Relaxed structures from a DFT study of these cases:
- Si on Rh's site in RhSi (Pnma)
- Rh on Si's site in RhSi (Pnma)
- Rh vacancy in RhSi (Pnma)
- Si vacancy in RhSi (Pnma)
- interstitial Rh in RhSi (Pnma)
- interstitial Si in RhSi (Pnma)

They can include metastable forms and reference structures, such as a clean host or a free molecule. Learned potentials proposed many of the starting structures, and made any amorphous part.

A periodic cell (Rh95Si97), relaxed in r2SCAN:
192
Lattice="-11.0899 9.2842 0 11.0899 9.2842 0 0 -9.2842 -12.7443" pbc="T T T"
Si 1.75 -6.952 -12.374
Si -3.798 -3.866 -12.369
Si 1.756 -3.864 -12.373
Si -9.329 -0.764 -12.374
Si -3.798 -0.776 -12.369
Si 1.756 -0.779 -12.373
Si 7.299 -0.776 -12.398
Si -3.788 2.318 -12.386
Si 1.75 2.31 -12.374
Si 7.302 2.324 -12.386
Si -3.79 5.418 -12.398
Si 1.761 5.406 -12.374
Rh -5.535 -2.321 -11.454
Rh 5.558 -2.321 -11.467
Rh -5.533 0.783 -11.452
Rh 5.558 0.769 -11.453
Rh -5.532 3.873 -11.453
Rh 0.008 3.857 -11.462
Rh 5.556 3.859 -11.452
Rh 0.017 6.963 -11.471
Rh 0.008 10.069 -11.462
Rh 0.008 -5.401 -11.442
Rh 0.01 -2.321 -11.432
Rh 0.008 0.758 -11.442
Rh 8.329 0.767 -10.876
Rh -2.761 3.875 -10.876
Rh -2.756 6.963 -10.882
Rh 2.786 6.963 -10.852
Rh -2.764 -5.415 -10.839
Rh 2.783 -5.41 -10.842
Rh -2.764 -2.321 -10.824
Rh 2.785 -2.321 -10.838
Rh -8.306 0.785 -10.85
Rh -2.764 0.773 -10.839
Rh 2.783 0.768 -10.842
Rh 2.784 3.857 -10.85
Si -1.023 -3.867 -9.9
Si -6.563 -0.768 -9.927
Si -1.023 -0.775 -9.9
Si 4.525 -0.777 -9.922
Si -6.561 2.329 -9.92
Si -1.019 2.321 -9.925
Si 4.529 2.313 -9.92
Si 10.071 2.321 -9.925
Si -6.565 5.419 -9.922
Si -1.013 5.415 -9.937
Si 4.527 5.41 -9.927
Si -1.013 8.512 -9.937
Si 1.019 -5.418 -9.184
Si -4.542 -2.321 -9.188
Si 1.021 -2.321 -9.173
Si -4.531 0.781 -9.187
Si 1.019 0.776 -9.184
Si 6.567 0.766 -9.201
Si -4.523 3.876 -9.201
Si 1.019 3.872 -9.204
Si 6.558 3.861 -9.187
Si -4.519 6.963 -9.208
Si 1.022 6.963 -9.206
Si 1.019 10.054 -9.204
Rh 2.76 -0.772 -8.261
Rh -8.326 2.32 -8.268
Rh -2.782 2.328 -8.267
Rh 2.764 2.322 -8.268
Rh 8.308 2.314 -8.267
Rh -8.33 5.414 -8.261
Rh -2.782 5.418 -8.285
Rh 2.761 5.414 -8.276
Rh -2.782 8.508 -8.285
Rh 2.761 8.513 -8.276
Rh -2.785 -0.769 -8.235
Rh 8.305 5.411 -8.235
Rh -5.566 -0.766 -7.66
Rh 5.533 -0.785 -7.669
Rh -5.552 2.337 -7.659
Rh -0.006 2.34 -7.665
Rh 5.537 2.305 -7.659
Rh -5.557 5.427 -7.669
Rh -0.011 5.423 -7.673
Rh 5.524 5.408 -7.66
Rh -0.011 8.504 -7.673
Rh -0.006 11.586 -7.665
Rh -0.003 -3.874 -7.627
Rh -0.003 -0.768 -7.627
Si -1.723 -2.321 -6.782
Si -1.739 0.793 -6.737
Si 3.792 0.773 -6.736
Si 9.351 3.849 -6.737
Si -7.297 3.869 -6.736
Si -1.75 3.882 -6.741
Si 3.799 3.867 -6.741
Si -7.313 6.963 -6.726
Si -1.753 6.963 -6.745
Si 3.787 6.963 -6.74
Si -1.75 10.044 -6.741
Si 3.799 10.059 -6.741
Si -3.817 -0.759 -5.999
Si 1.755 -0.767 -5.983
Si -3.788 2.346 -6.003
Si 1.764 2.343 -6.014
Si 7.302 2.296 -6.003
Si -9.335 5.409 -5.983
Si -3.797 5.427 -6.02
Si 1.758 5.426 -6.018
Si 7.273 5.401 -5.999
Si -3.797 8.499 -6.02
Si 1.758 8.5 -6.018
Si 1.764 11.584 -6.014
Rh 0.02 0.835 -5.091
Rh -5.534 3.88 -5.083
Rh 0.016 3.903 -5.085
Rh 5.567 3.862 -5.08
Rh -5.543 6.963 -5.083
Rh 0.006 6.963 -5.086
Rh 5.586 6.963 -5.091
Rh -5.534 10.046 -5.083
Rh 0.016 10.023 -5.085
Rh 5.567 10.064 -5.08
Rh 0.02 13.091 -5.091
Rh -0.087 -2.321 -5.01
Rh -2.752 0.784 -4.478
Rh 2.786 0.793 -4.472
Rh -8.304 3.849 -4.472
Rh -2.761 3.901 -4.477
Rh 2.79 3.883 -4.479
Rh 8.338 3.858 -4.478
Rh -8.325 6.963 -4.461
Rh -2.768 6.963 -4.479
Rh 2.776 6.963 -4.471
Rh -2.761 10.025 -4.477
Rh 2.79 10.044 -4.479
Si 8.46 6.963 -4.322
Si 4.534 2.317 -3.55
Si -1.013 2.369 -3.551
Si 4.522 5.409 -3.566
Si 4.522 8.517 -3.566
Si -1.013 11.558 -3.551
Si 4.534 11.609 -3.55
Si -0.911 -0.64 -3.523
Si -6.57 5.417 -3.549
Si -1.023 5.432 -3.541
Si -6.57 8.51 -3.549
Si -1.023 8.494 -3.541
Si -0.911 14.566 -3.523
Si 1.054 0.826 -2.802
Si -4.525 3.88 -2.822
Si 1.027 3.892 -2.823
Si 6.578 3.852 -2.823
Si -10.072 6.963 -2.79
Si -4.535 6.963 -2.821
Si 1.023 6.963 -2.821
Si 6.473 6.963 -2.78
Si -4.525 10.046 -2.822
Si 1.027 10.034 -2.823
Si 6.578 10.074 -2.823
Si 1.054 13.1 -2.802
Rh 8.317 5.498 -2.017
Rh 8.317 8.428 -2.017
Rh -2.776 2.348 -1.904
Rh 2.77 2.343 -1.894
Rh -2.786 5.438 -1.884
Rh 2.77 5.42 -1.895
Rh -8.331 8.52 -1.893
Rh -2.786 8.488 -1.884
Rh 2.77 8.506 -1.895
Rh -2.776 11.578 -1.904
Rh 2.77 11.583 -1.894
Rh 2.759 14.691 -1.893
Rh -0.012 -0.741 -1.282
Rh -0.009 2.359 -1.287
Rh -5.56 5.414 -1.286
Rh -0.008 5.429 -1.281
Rh 5.548 5.379 -1.287
Rh -5.56 8.513 -1.286
Rh -0.008 8.498 -1.281
Rh 5.548 8.547 -1.287
Rh -5.549 11.602 -1.291
Rh -0.009 11.567 -1.287
Rh 5.541 11.609 -1.291
Rh -0.012 14.668 -1.282
Si -1.757 3.886 -0.356
Si 3.792 3.872 -0.354
Si -7.302 6.963 -0.366
Si 3.796 6.963 -0.363
Si -1.757 10.04 -0.356
Si -7.298 10.067 -0.363
Si 3.792 10.055 -0.354
Si 9.334 10.059 -0.401
Si 3.792 13.144 -0.363
Si -1.756 13.151 -0.401
Si -1.73 16.247 -0.386
Si -1.753 6.963 -0.341

A periodic cell (Rh97Si95), relaxed in r2SCAN:
192
Lattice="-11.0899 9.2842 0 11.0899 9.2842 0 0 -9.2842 -12.7443" pbc="T T T"
Si 1.753 -6.975 -12.375
Si -3.787 -3.876 -12.368
Si 1.749 -3.866 -12.376
Si 7.334 -0.906 -12.429
Si -9.353 -0.793 -12.408
Si -3.787 -0.766 -12.368
Si 1.749 -0.777 -12.376
Si 1.753 2.333 -12.375
Si 7.299 2.284 -12.371
Si -3.791 2.358 -12.371
Si 1.737 5.435 -12.408
Si -3.756 5.548 -12.429
Rh 0.011 -5.438 -11.451
Rh -5.521 -2.321 -11.46
Rh 0.006 -2.321 -11.453
Rh 5.566 0.728 -11.452
Rh -5.531 0.788 -11.458
Rh 0.011 0.796 -11.451
Rh -5.524 3.914 -11.452
Rh 0.013 3.924 -11.463
Rh 5.559 3.854 -11.458
Rh 0.013 10.003 -11.463
Rh 5.556 -2.321 -11.427
Rh 0.042 6.963 -11.373
Rh -2.761 -5.449 -10.854
Rh 8.328 0.677 -10.875
Rh -8.304 0.751 -10.859
Rh -2.761 0.807 -10.854
Rh 2.786 3.891 -10.859
Rh -2.762 3.965 -10.875
Rh 2.81 6.963 -10.854
Rh 2.783 -5.413 -10.849
Rh -2.758 -2.321 -10.847
Rh 2.772 -2.321 -10.838
Rh 2.783 0.771 -10.849
Rh -2.768 6.963 -10.615
Si -1.02 -3.878 -9.932
Si -6.552 -0.772 -9.932
Si -1.02 -0.764 -9.932
Si 4.512 -0.778 -9.903
Si -6.564 2.335 -9.943
Si 4.526 2.307 -9.943
Si 10.068 2.288 -9.939
Si -1.022 2.354 -9.939
Si -6.578 5.42 -9.903
Si -1.026 5.415 -9.87
Si 4.538 5.414 -9.932
Si -1.026 8.511 -9.87
Si 1.012 -5.426 -9.199
Si -4.521 -2.321 -9.196
Si 1.007 -2.321 -9.189
Si -4.525 0.782 -9.204
Si 1.012 0.784 -9.199
Si 6.558 0.764 -9.205
Si -4.532 3.878 -9.205
Si 1.026 3.88 -9.198
Si 6.565 3.86 -9.204
Si 1.051 6.963 -9.176
Si 1.026 10.046 -9.198
Si -4.555 6.963 -9.118
Rh -2.782 -0.76 -8.277
Rh 2.75 -0.769 -8.26
Rh -8.331 2.317 -8.28
Rh -2.791 2.336 -8.288
Rh 2.759 2.325 -8.28
Rh 8.299 2.306 -8.288
Rh -8.34 5.411 -8.26
Rh 2.771 5.414 -8.271
Rh 8.308 5.403 -8.277
Rh 2.771 8.512 -8.271
Rh -2.792 5.362 -8.217
Rh -2.792 8.565 -8.217
Rh -0.015 -3.883 -7.666
Rh -5.551 -0.764 -7.67
Rh -0.015 -0.759 -7.666
Rh -5.563 2.322 -7.672
Rh -0.013 2.339 -7.67
Rh 5.527 2.32 -7.672
Rh -0.007 5.423 -7.652
Rh 5.539 5.406 -7.67
Rh -0.007 8.504 -7.652
Rh -0.013 11.587 -7.67
Rh 5.521 -0.753 -7.643
Rh -5.569 5.395 -7.643
Si -1.75 -2.321 -6.756
Si -1.752 0.79 -6.752
Si 9.338 3.852 -6.752
Si 3.784 0.781 -6.737
Si -7.306 3.861 -6.737
Si -1.746 3.855 -6.717
Si 3.795 3.869 -6.742
Si -7.309 6.963 -6.727
Si -1.767 6.963 -6.733
Si 3.806 6.963 -6.737
Si -1.746 10.072 -6.717
Si 3.795 10.058 -6.742
Si -3.786 -0.765 -6.015
Si 1.748 -0.772 -6
Si -3.805 2.335 -6.027
Si 1.758 2.336 -6.019
Si 7.285 2.307 -6.027
Si -9.342 5.414 -6
Si -3.794 5.411 -5.988
Si 1.763 5.423 -6.008
Si 7.304 5.407 -6.015
Si -3.794 8.515 -5.988
Si 1.763 8.503 -6.008
Si 1.758 11.59 -6.019
Rh 0.008 -2.321 -5.093
Rh 0.02 0.808 -5.097
Rh -5.534 3.867 -5.079
Rh 0.018 3.881 -5.076
Rh 5.555 3.872 -5.087
Rh -5.536 6.963 -5.076
Rh 0.012 6.963 -5.078
Rh 5.571 6.963 -5.085
Rh 0.018 10.046 -5.076
Rh -5.534 10.059 -5.079
Rh 5.555 10.054 -5.087
Rh 0.02 13.118 -5.097
Rh -2.76 0.818 -4.519
Rh 2.793 0.787 -4.483
Rh 8.33 3.824 -4.519
Rh -8.297 3.855 -4.483
Rh -2.758 3.857 -4.465
Rh 2.788 3.876 -4.479
Rh -8.317 6.963 -4.467
Rh -2.765 6.963 -4.46
Rh 2.791 6.963 -4.473
Rh 8.343 6.963 -4.488
Rh -2.758 10.069 -4.465
Rh 2.788 10.05 -4.479
Si -1.012 -0.759 -3.598
Si 4.524 2.324 -3.552
Si 4.524 11.603 -3.552
Si -1.012 14.686 -3.598
Si -1.021 2.334 -3.545
Si -6.566 5.418 -3.548
Si -1.021 5.419 -3.545
Si 4.533 5.427 -3.548
Si -6.566 8.508 -3.548
Si -1.021 8.507 -3.545
Si 4.533 8.499 -3.548
Si -1.021 11.592 -3.545
Si 1.044 0.817 -2.854
Si 1.044 13.11 -2.854
Si 6.542 3.848 -2.849
Si -4.532 3.863 -2.817
Si 1.028 3.881 -2.82
Si -10.113 6.963 -2.778
Si -4.527 6.963 -2.81
Si 1.018 6.963 -2.817
Si 6.628 6.963 -2.81
Si 1.028 10.045 -2.82
Si -4.532 10.063 -2.817
Si 6.542 10.078 -2.849
Rh 8.27 8.683 -2.033
Rh -2.82 14.528 -2.033
Rh -2.788 2.337 -1.886
Rh 2.763 2.331 -1.896
Rh -2.783 5.401 -1.889
Rh 2.758 5.424 -1.895
Rh -8.326 8.51 -1.9
Rh -2.783 8.525 -1.889
Rh 2.758 8.502 -1.895
Rh -2.788 11.589 -1.886
Rh 2.763 11.595 -1.896
Rh 2.764 14.701 -1.9
Rh -0.019 -0.632 -1.365
Rh -0.019 14.558 -1.365
Rh -0.013 2.34 -1.289
Rh -5.551 5.409 -1.287
Rh -0.013 5.41 -1.284
Rh 5.531 5.423 -1.294
Rh -5.551 8.517 -1.287
Rh -0.013 8.516 -1.284
Rh 5.531 8.504 -1.294
Rh -5.56 11.618 -1.284
Rh -0.013 11.587 -1.289
Rh 5.53 11.593 -1.284
Si -1.755 3.862 -0.353
Si 3.794 3.88 -0.359
Si -7.29 6.963 -0.374
Si -1.759 6.963 -0.361
Si 3.798 6.963 -0.351
Si 3.794 10.047 -0.359
Si 9.335 10.022 -0.362
Si -7.298 10.055 -0.371
Si -1.755 10.064 -0.353
Si -1.755 13.189 -0.362
Si 3.792 13.155 -0.371
Rh -1.927 16.247 -0.335
